Relaxed structures: Fd-3m YNi2(100) on P63/mmc Mg(10-10)

3 cells of YNi2(100) on 5 of Mg(10-10), with [011] along [0001]; the film is strained by +4.3% and +4.3% in the plane and −4.1% along its normal. The learned potential PET-MAD placed the film on the substrate, for up to three pairs of terminations. DFT then relaxed up to 6 Å on each side of the interface, with the rest of the substrate held and the rest of the film rigid, and the same atoms of each slab alone.

The interface (50 Mg, 42 Ni and 21 Y atoms), relaxed in r2SCAN+rVV10:
113
Lattice="0 5.2365 0 -15.7088 0 0 0 0 38.4" pbc="T T F"
Mg -12.571 3.925 7.147
Mg -9.429 3.925 7.147
Mg -6.287 3.925 7.147
Mg -3.146 3.925 7.147
Mg -0.004 3.925 7.147
Mg -14.142 1.307 7.91
Mg -11 1.307 7.91
Mg -7.858 1.307 7.91
Mg -4.717 1.307 7.91
Mg -1.575 1.307 7.91
Mg -14.141 3.926 9.837
Mg -10.999 3.926 9.837
Mg -7.857 3.926 9.837
Mg -4.716 3.926 9.837
Mg -1.574 3.926 9.837
Mg -12.569 1.31 10.689
Mg -9.427 1.31 10.689
Mg -6.285 1.31 10.689
Mg -3.144 1.31 10.689
Mg -0.002 1.31 10.689
Mg -12.567 3.927 12.543
Mg -9.425 3.927 12.543
Mg -6.284 3.927 12.543
Mg -3.142 3.927 12.543
Mg 0 3.927 12.543
Mg -14.138 1.309 13.45
Mg -10.996 1.309 13.45
Mg -7.854 1.309 13.45
Mg -4.713 1.309 13.45
Mg -1.571 1.309 13.45
Mg -10.942 3.897 15.3
Mg -7.902 3.907 15.309
Mg -14.107 3.955 15.37
Mg -4.735 3.965 15.374
Mg -1.564 3.989 15.369
Mg -3.082 1.398 15.956
Mg -0.059 1.395 15.952
Mg -12.531 1.354 16.175
Mg -6.323 1.373 16.171
Mg -9.429 1.139 16.512
Mg -12.325 4.141 18.057
Mg -6.495 4.186 18.076
Mg -3.123 4.633 18.145
Mg -15.659 4.655 18.147
Mg -14.445 2.203 18.345
Mg -4.413 2.198 18.344
Mg -9.417 3.642 18.313
Mg -1.573 1.836 18.931
Mg -6.936 1.441 19.442
Mg -11.957 1.392 19.474
Ni -13.395 3.534 20.336
Ni -10.909 3.656 20.348
Ni -2.883 3.438 20.411
Ni -5.473 3.51 20.352
Ni -0.292 3.455 20.406
Ni -7.962 3.661 20.358
Y -14.791 0.808 21.042
Y -4.099 0.792 21.033
Y -9.433 0.879 20.975
Ni -12.108 4.944 21.94
Ni -6.763 4.939 21.945
Ni -1.584 2.128 21.986
Ni -12.072 2.224 21.987
Ni -6.806 2.215 21.989
Ni -1.587 4.778 21.994
Y -9.44 3.504 22.743
Y -4.219 3.446 22.823
Y -14.652 3.456 22.814
Ni -10.734 0.917 23.616
Ni -8.143 0.915 23.616
Ni -13.378 0.915 23.653
Ni -5.498 0.912 23.655
Ni -2.893 0.874 23.657
Ni -0.276 0.875 23.658
Y -6.844 3.55 24.467
Y -1.579 3.523 24.47
Y -12.032 3.55 24.469
Ni -14.674 2.219 25.324
Ni -9.438 2.219 25.324
Ni -4.202 2.219 25.324
Ni -14.674 4.837 25.324
Ni -9.438 4.837 25.324
Ni -4.202 4.837 25.324
Y -12.056 0.91 26.175
Y -6.82 0.91 26.175
Y -1.583 0.91 26.175
Ni -13.368 3.529 27.018
Ni -10.751 3.529 27.021
Ni -8.132 3.529 27.018
Ni -5.514 3.529 27.021
Ni -2.896 3.529 27.018
Ni -0.278 3.529 27.021
Y -14.673 0.91 27.849
Y -9.437 0.91 27.849
Y -4.201 0.91 27.849
Ni -12.058 2.268 28.762
Ni -6.821 2.268 28.762
Ni -1.585 2.268 28.762
Ni -12.058 4.788 28.762
Ni -6.822 4.788 28.762
Ni -1.585 4.788 28.762
Y -14.673 3.528 29.512
Y -9.437 3.528 29.512
Y -4.2 3.528 29.512
Ni -13.388 0.911 30.293
Ni -10.732 0.911 30.291
Ni -8.152 0.911 30.293
Ni -5.496 0.911 30.291
Ni -2.916 0.911 30.293
Ni -0.26 0.911 30.291
Y -12.056 3.524 31.27
Y -6.82 3.524 31.27
Y -1.584 3.524 31.27

The strained slab of Fd-3m YNi2(100) alone (42 Ni and 21 Y atoms), relaxed in r2SCAN+rVV10:
63
Lattice="0 5.2365 0 -15.7088 0 0 0 0 24" pbc="T T F"
Ni -13.387 3.528 6.628
Ni -10.725 3.527 6.629
Ni -8.151 3.528 6.628
Ni -5.489 3.528 6.628
Ni -2.914 3.528 6.628
Ni -0.253 3.528 6.629
Y -14.676 0.909 6.951
Y -9.439 0.908 6.951
Y -4.202 0.91 6.95
Ni -12.056 2.178 8.092
Ni -6.82 2.179 8.092
Ni -1.584 2.179 8.092
Ni -12.057 4.877 8.092
Ni -6.82 4.877 8.092
Ni -1.584 4.877 8.092
Y -14.674 3.528 8.895
Y -9.437 3.526 8.895
Y -4.201 3.529 8.895
Ni -13.369 0.91 9.715
Ni -10.745 0.909 9.714
Ni -8.133 0.909 9.715
Ni -5.508 0.91 9.714
Ni -2.896 0.91 9.715
Ni -0.272 0.91 9.715
Y -12.055 3.529 10.587
Y -6.819 3.529 10.587
Y -1.583 3.529 10.587
Ni -14.675 2.22 11.427
Ni -9.439 2.22 11.427
Ni -4.203 2.22 11.427
Ni -14.675 4.838 11.427
Ni -9.439 4.838 11.427
Ni -4.203 4.838 11.427
Y -12.057 0.91 12.278
Y -6.821 0.91 12.278
Y -1.584 0.91 12.278
Ni -13.369 3.53 13.122
Ni -10.752 3.53 13.124
Ni -8.133 3.53 13.122
Ni -5.515 3.53 13.124
Ni -2.897 3.53 13.122
Ni -0.279 3.53 13.124
Y -14.674 0.911 13.952
Y -9.438 0.911 13.952
Y -4.202 0.911 13.952
Ni -12.059 2.269 14.865
Ni -6.822 2.269 14.865
Ni -1.586 2.269 14.865
Ni -12.059 4.788 14.865
Ni -6.822 4.788 14.865
Ni -1.586 4.788 14.865
Y -14.674 3.529 15.616
Y -9.438 3.529 15.616
Y -4.201 3.529 15.616
Ni -13.389 0.912 16.396
Ni -10.733 0.912 16.395
Ni -8.153 0.912 16.396
Ni -5.497 0.912 16.395
Ni -2.917 0.912 16.396
Ni -0.261 0.912 16.395
Y -12.057 3.525 17.374
Y -6.821 3.525 17.374
Y -1.585 3.525 17.374

The interface (50 Mg, 42 Ni and 21 Y atoms), relaxed in r2SCAN+rVV10:
113
Lattice="0 5.2365 0 -15.7088 0 0 0 0 38.4" pbc="T T F"
Mg -12.571 3.925 7.034
Mg -9.429 3.925 7.034
Mg -6.287 3.925 7.034
Mg -3.146 3.925 7.034
Mg -0.004 3.925 7.034
Mg -14.142 1.307 7.797
Mg -11 1.307 7.797
Mg -7.858 1.307 7.797
Mg -4.717 1.307 7.797
Mg -1.575 1.307 7.797
Mg -14.141 3.926 9.724
Mg -10.999 3.926 9.724
Mg -7.857 3.926 9.724
Mg -4.716 3.926 9.724
Mg -1.574 3.926 9.724
Mg -12.569 1.31 10.576
Mg -9.427 1.31 10.576
Mg -6.285 1.31 10.576
Mg -3.144 1.31 10.576
Mg -0.002 1.31 10.576
Mg -12.567 3.927 12.43
Mg -9.425 3.927 12.43
Mg -6.284 3.927 12.43
Mg -3.142 3.927 12.43
Mg 0 3.927 12.43
Mg -14.138 1.309 13.337
Mg -10.996 1.309 13.337
Mg -7.854 1.309 13.337
Mg -4.713 1.309 13.337
Mg -1.571 1.309 13.337
Mg -14.138 3.929 15.095
Mg -7.868 3.927 15.15
Mg -10.964 3.93 15.171
Mg -4.695 3.927 15.15
Mg -1.607 3.93 15.168
Mg -15.681 1.312 16.098
Mg -12.597 1.312 16.101
Mg -9.413 1.316 16.22
Mg -6.286 1.302 16.163
Mg -3.156 1.315 16.234
Mg -6.272 3.918 17.709
Mg -15.674 3.93 17.757
Mg -12.611 3.93 17.774
Mg -9.367 3.941 18.104
Mg -3.185 3.94 18.141
Mg -11.118 1.312 18.938
Mg -1.443 1.312 18.95
Mg -14.129 1.313 19.405
Mg -8.109 1.332 19.366
Mg -4.468 1.331 19.356
Y -11.499 3.927 20.747
Y -0.989 3.927 20.753
Y -6.279 3.961 20.769
Ni -10.135 1.315 21.546
Ni -2.387 1.315 21.546
Ni -15.54 1.315 21.573
Ni -12.689 1.315 21.565
Ni -7.519 1.319 21.797
Ni -5.012 1.319 21.795
Y -14.101 3.94 22.431
Y -3.644 3.933 22.439
Y -8.88 3.933 22.472
Ni -11.471 2.644 23.228
Ni -1.054 2.646 23.23
Ni -11.47 5.223 23.227
Ni -1.055 5.222 23.228
Ni -6.262 2.697 23.316
Ni -6.262 5.177 23.32
Y -14.12 1.32 24.056
Y -8.912 1.315 24.149
Y -3.612 1.316 24.14
Ni -15.426 3.936 24.932
Ni -12.808 3.935 24.935
Ni -10.197 3.934 24.968
Ni -7.583 3.935 24.994
Ni -4.936 3.935 24.987
Ni -2.331 3.934 24.964
Y -11.535 1.316 25.812
Y -6.259 1.317 25.818
Y -0.994 1.316 25.813
Ni -14.117 0.007 26.639
Ni -8.881 0.007 26.639
Ni -3.644 0.007 26.639
Ni -14.117 2.626 26.639
Ni -8.881 2.626 26.639
Ni -3.644 2.626 26.639
Y -11.495 3.935 27.505
Y -6.259 3.935 27.505
Y -1.022 3.935 27.505
Ni -15.396 1.316 28.354
Ni -12.838 1.317 28.352
Ni -10.16 1.316 28.354
Ni -7.602 1.317 28.352
Ni -4.924 1.316 28.354
Ni -2.366 1.317 28.352
Y -14.113 3.933 29.162
Y -8.876 3.933 29.162
Y -3.64 3.933 29.162
Ni -11.495 0.036 29.976
Ni -6.259 0.036 29.976
Ni -1.023 0.036 29.976
Ni -11.496 2.593 29.977
Ni -6.26 2.593 29.977
Ni -1.024 2.593 29.977
Y -14.107 1.314 31.093
Y -8.871 1.314 31.093
Y -3.635 1.314 31.093
Ni -15.362 3.932 31.437
Ni -12.865 3.931 31.438
Ni -10.125 3.932 31.437
Ni -7.628 3.931 31.438
Ni -4.889 3.932 31.437
Ni -2.392 3.931 31.438

The strained slab of Fd-3m YNi2(100) alone (42 Ni and 21 Y atoms), relaxed in r2SCAN+rVV10:
63
Lattice="0 5.2365 0 -15.7088 0 0 0 0 24" pbc="T T F"
Y -11.495 3.496 6.652
Y -6.275 3.61 6.671
Y -1.035 4.216 6.719
Ni -15.389 1.346 7.668
Ni -12.841 1.306 7.659
Ni -10.155 1.298 7.657
Ni -7.608 1.292 7.654
Ni -4.93 1.298 7.657
Ni -2.381 1.347 7.668
Y -3.675 3.942 8.472
Y -14.089 3.953 8.466
Y -8.892 3.951 8.458
Ni -11.495 5.147 9.143
Ni -6.274 5.14 9.147
Ni -1.03 0.013 9.222
Ni -11.498 2.635 9.23
Ni -6.271 2.627 9.22
Ni -1.03 2.733 9.159
Y -14.128 1.335 10.105
Y -8.88 1.331 10.108
Y -3.647 1.328 10.103
Ni -15.443 3.949 10.943
Ni -12.795 3.935 10.949
Ni -10.207 3.932 10.947
Ni -7.562 3.928 10.946
Ni -4.975 3.929 10.948
Ni -2.326 3.947 10.946
Y -11.503 1.3 11.78
Y -6.263 1.302 11.784
Y -1.033 1.326 11.789
Ni -14.121 0.007 12.614
Ni -8.885 0.007 12.614
Ni -3.648 0.007 12.614
Ni -14.121 2.625 12.614
Ni -8.885 2.625 12.614
Ni -3.648 2.625 12.614
Y -11.499 3.934 13.48
Y -6.263 3.934 13.48
Y -1.026 3.934 13.48
Ni -15.4 1.316 14.329
Ni -12.842 1.317 14.327
Ni -10.164 1.316 14.329
Ni -7.606 1.317 14.327
Ni -4.928 1.316 14.329
Ni -2.37 1.317 14.327
Y -14.117 3.933 15.137
Y -8.88 3.933 15.137
Y -3.644 3.933 15.137
Ni -11.499 0.035 15.951
Ni -6.263 0.035 15.951
Ni -1.027 0.035 15.951
Ni -11.5 2.593 15.952
Ni -6.264 2.593 15.952
Ni -1.028 2.593 15.952
Y -14.111 1.314 17.069
Y -8.875 1.314 17.069
Y -3.639 1.314 17.069
Ni -15.366 3.932 17.412
Ni -12.869 3.931 17.413
Ni -10.129 3.932 17.412
Ni -7.632 3.931 17.413
Ni -4.893 3.932 17.412
Ni -2.396 3.931 17.413
